Relaxed crystal structures

HgAlSbTe (R3m), relaxed in r2SCAN+rVV10:
{"group": "R3m", "cell": {"a": 4.449, "c": 22.134}, "sites": [["Hg", "3a", 0, 0, 0], ["Al", "3a", 0, 0, 0.4922], ["Sb", "3a", 0, 0, 0.1231], ["Te", "3a", 0, 0, 0.6111]]}
